Relaxed structures: Fm-3m Al(111) on R-3m Ba3As2O8(0001)

13 cells of Al(111) on 3 of Ba3As2O8(0001), with [13-4] along [10-10]; the film is strained by −1.8% and −1.8% in the plane and +1.6% along its normal. The learned potential PET-MAD placed the film on the substrate, for up to three pairs of terminations. DFT then relaxed up to 6 Å on each side of the interface, with the rest of the substrate held and the rest of the film rigid, and the same atoms of each slab alone.

The interface (Al78As18Ba27O72), relaxed in r2SCAN+rVV10:
195
Lattice="0 9.9625 0 -8.6278 -4.9813 0 0 0 48" pbc="T T F"
Ba -5.747 -0.002 6.88
Ba -8.623 4.979 6.88
Ba -2.872 4.979 6.88
O -7.117 -2.513 7.318
O -2.89 0.076 7.307
O -7.248 2.444 7.315
O -1.496 2.444 7.315
O -4.241 2.469 7.318
O -5.766 5.057 7.307
O -0.015 5.057 7.307
O -4.372 7.425 7.315
O -1.365 7.45 7.318
As -2.875 1.66 7.908
As -5.751 6.641 7.908
As 0.001 6.641 7.908
O -5.752 -0.003 9.336
O -2.876 4.978 9.336
O 0 9.959 9.336
Ba -8.626 -1.656 9.394
Ba -2.874 -1.656 9.394
Ba -5.75 3.325 9.394
O -2.876 1.651 9.604
O -5.752 6.632 9.604
O 0 6.632 9.604
As -5.752 0 11.029
As 0 0 11.029
As -2.876 4.981 11.029
O -7.14 -0.802 11.585
O -4.364 -0.801 11.585
O -1.388 -0.801 11.585
O -5.752 1.603 11.585
O 0 1.603 11.585
O -7.24 4.18 11.585
O -4.264 4.18 11.585
O -1.488 4.18 11.585
O -2.876 6.584 11.585
Ba -5.752 -3.321 12.153
Ba -2.876 1.66 12.153
Ba 0 6.642 12.153
Ba -2.876 -1.66 13.8
Ba -5.752 3.321 13.8
Ba 0 3.321 13.8
O -7.24 -4.18 14.368
O -5.752 -1.603 14.368
O -7.14 0.801 14.368
O -4.364 0.802 14.368
O -1.388 0.801 14.368
O -2.876 3.378 14.368
O -4.264 5.783 14.368
O -1.488 5.783 14.368
O 0 8.36 14.368
As -5.752 0 14.948
As 0 0 14.948
As -2.876 4.981 14.948
O -2.876 -1.66 16.379
O -5.752 3.321 16.379
O 0 3.321 16.379
Ba -5.752 -3.321 16.51
Ba -2.876 1.66 16.51
Ba 0 6.642 16.51
O -5.752 0 16.642
O 0 0 16.642
O -2.876 4.981 16.642
As -2.876 -1.66 18.073
As -5.752 3.321 18.073
As 0 3.321 18.073
O -7.24 -2.462 18.653
O -4.264 -2.462 18.653
O -2.876 -0.057 18.653
O -7.14 2.519 18.653
O -4.364 2.519 18.653
O -1.388 2.519 18.653
O -5.752 4.924 18.653
O 0 4.924 18.653
O -1.488 7.501 18.653
Ba -5.752 0 19.221
Ba 0 0 19.221
Ba -2.876 4.981 19.221
Ba -5.752 -3.321 20.868
Ba -2.876 1.66 20.868
Ba 0 6.642 20.868
O -8.607 -3.255 21.385
O -4.249 -0.842 21.387
O -5.777 1.719 21.4
O -7.153 4.103 21.405
O -1.365 4.129 21.439
O -2.86 6.719 21.436
O -7.244 -0.831 21.466
O -4.377 4.116 21.464
O -1.468 9.089 21.465
As -8.617 -1.674 21.996
As -2.884 -1.642 21.996
As -5.771 3.31 21.985
O -2.913 1.771 23.391
O -5.673 6.55 23.391
Ba -5.692 0.051 23.618
Ba -8.563 5.017 23.619
Ba -2.856 5.002 23.597
O -8.608 -1.776 23.677
O -2.966 -1.587 23.678
O -5.879 3.241 23.668
O -0.488 6.373 23.804
As -2.834 1.756 25.081
As -5.654 6.638 25.08
As -8.627 1.665 25.392
O -5.708 -1.72 25.615
O -1.479 0.898 25.622
O -4.216 0.984 25.688
O -8.55 3.299 25.749
O -2.765 3.329 25.688
O -7.021 5.841 25.686
O -4.266 5.901 25.694
O -7.212 0.848 25.757
Ba -8.484 -1.83 26.187
Ba -2.965 -1.44 26.187
Ba -5.681 3.378 26.201
O -1.201 5.995 26.518
Al -1.197 5.996 28.338
Al -8.495 -4.303 29.444
Al -7.216 0.295 29.428
Al -2.504 1.404 29.443
Al -7.873 2.919 29.444
Al -3.162 4.124 29.395
Al -6.49 -2.407 29.491
Al -4.519 -0.498 29.497
Al -5.155 2.188 29.547
Al -5.862 4.864 29.539
Al -3.805 6.754 29.451
Al -1.823 8.635 29.539
Al -0.557 3.416 29.566
Al -8.032 -2.787 31.84
Al -3.379 -1.653 31.828
Al -6.043 -0.87 31.84
Al -1.395 0.291 31.82
Al -4.043 1.037 31.834
Al -6.71 1.808 31.823
Al -2.068 2.979 31.81
Al -4.709 3.729 31.838
Al -7.375 4.489 31.826
Al -0.07 4.891 31.844
Al -2.705 5.64 31.786
Al -5.375 6.409 31.842
Al -0.728 7.544 31.829
Al -6.892 -3.938 34.148
Al -4.901 -2.022 34.148
Al -7.556 -1.255 34.148
Al -2.91 -0.106 34.148
Al -5.565 0.661 34.148
Al -8.219 1.427 34.148
Al -0.919 1.81 34.148
Al -3.574 2.576 34.148
Al -6.228 3.343 34.148
Al -1.583 4.492 34.148
Al -4.237 5.259 34.148
Al -2.246 7.174 34.148
Al -0.255 9.09 34.148
Al -8.441 -4.321 36.48
Al -6.449 -2.405 36.48
Al -4.458 -0.489 36.48
Al -7.113 0.277 36.48
Al -2.467 1.427 36.48
Al -5.122 2.193 36.48
Al -7.777 2.959 36.48
Al -0.476 3.343 36.48
Al -3.131 4.109 36.48
Al -5.786 4.875 36.48
Al -1.14 6.025 36.48
Al -3.795 6.791 36.48
Al -1.804 8.707 36.48
Al -7.996 -2.791 38.807
Al -3.351 -1.642 38.807
Al -6.005 -0.875 38.807
Al -1.36 0.274 38.807
Al -4.014 1.04 38.807
Al -6.669 1.807 38.807
Al -2.023 2.956 38.807
Al -4.678 3.723 38.807
Al -7.333 4.489 38.807
Al -0.032 4.872 38.807
Al -2.687 5.638 38.807
Al -5.342 6.405 38.807
Al -0.696 7.554 38.807
Al -6.896 -3.943 41.15
Al -4.905 -2.027 41.15
Al -7.56 -1.261 41.15
Al -2.914 -0.111 41.15
Al -5.569 0.655 41.15
Al -8.223 1.422 41.15
Al -0.923 1.805 41.15
Al -3.578 2.571 41.15
Al -6.232 3.337 41.15
Al -1.587 4.487 41.15
Al -4.241 5.253 41.15
Al -2.25 7.169 41.15
Al -0.259 9.085 41.15

The strained slab of Fm-3m Al(111) alone (Al78), relaxed in r2SCAN+rVV10:
78
Lattice="0 9.9625 0 -8.6278 -4.9813 0 0 0 25.6" pbc="T T F"
Al -8.53 -4.312 6.972
Al -6.539 -2.396 6.972
Al -4.548 -0.48 6.972
Al -7.202 0.286 6.972
Al -2.557 1.435 6.972
Al -5.211 2.202 6.972
Al -7.866 2.968 6.972
Al -0.566 3.351 6.972
Al -3.22 4.118 6.972
Al -5.875 4.884 6.972
Al -1.229 6.034 6.972
Al -3.884 6.8 6.972
Al -1.893 8.716 6.972
Al -8.07 -2.784 9.328
Al -3.424 -1.634 9.328
Al -6.079 -0.868 9.328
Al -1.433 0.282 9.328
Al -4.088 1.048 9.328
Al -6.742 1.814 9.328
Al -2.097 2.964 9.328
Al -4.751 3.73 9.328
Al -7.406 4.497 9.328
Al -0.106 4.88 9.328
Al -2.76 5.646 9.328
Al -5.415 6.412 9.328
Al -0.769 7.562 9.328
Al -6.954 -3.932 11.634
Al -4.963 -2.016 11.634
Al -7.618 -1.25 11.634
Al -2.972 -0.1 11.634
Al -5.627 0.666 11.634
Al -8.282 1.432 11.634
Al -0.981 1.815 11.634
Al -3.636 2.582 11.634
Al -6.291 3.348 11.634
Al -1.645 4.498 11.634
Al -4.3 5.264 11.634
Al -2.309 7.18 11.634
Al -0.318 9.096 11.634
Al -8.503 -4.315 13.966
Al -6.512 -2.399 13.966
Al -4.521 -0.483 13.966
Al -7.176 0.283 13.966
Al -2.53 1.432 13.966
Al -5.185 2.199 13.966
Al -7.839 2.965 13.966
Al -0.539 3.348 13.966
Al -3.194 4.115 13.966
Al -5.848 4.881 13.966
Al -1.202 6.03 13.966
Al -3.857 6.797 13.966
Al -1.866 8.713 13.966
Al -8.059 -2.786 16.293
Al -3.413 -1.636 16.293
Al -6.068 -0.87 16.293
Al -1.422 0.28 16.293
Al -4.077 1.046 16.293
Al -6.731 1.812 16.293
Al -2.086 2.962 16.293
Al -4.74 3.728 16.293
Al -7.395 4.495 16.293
Al -0.095 4.878 16.293
Al -2.749 5.644 16.293
Al -5.404 6.41 16.293
Al -0.758 7.56 16.293
Al -6.958 -3.937 18.637
Al -4.967 -2.022 18.637
Al -7.622 -1.255 18.637
Al -2.976 -0.106 18.637
Al -5.631 0.661 18.637
Al -8.286 1.427 18.637
Al -0.985 1.81 18.637
Al -3.64 2.577 18.637
Al -6.295 3.343 18.637
Al -1.649 4.492 18.637
Al -4.304 5.259 18.637
Al -2.313 7.175 18.637
Al -0.322 9.091 18.637
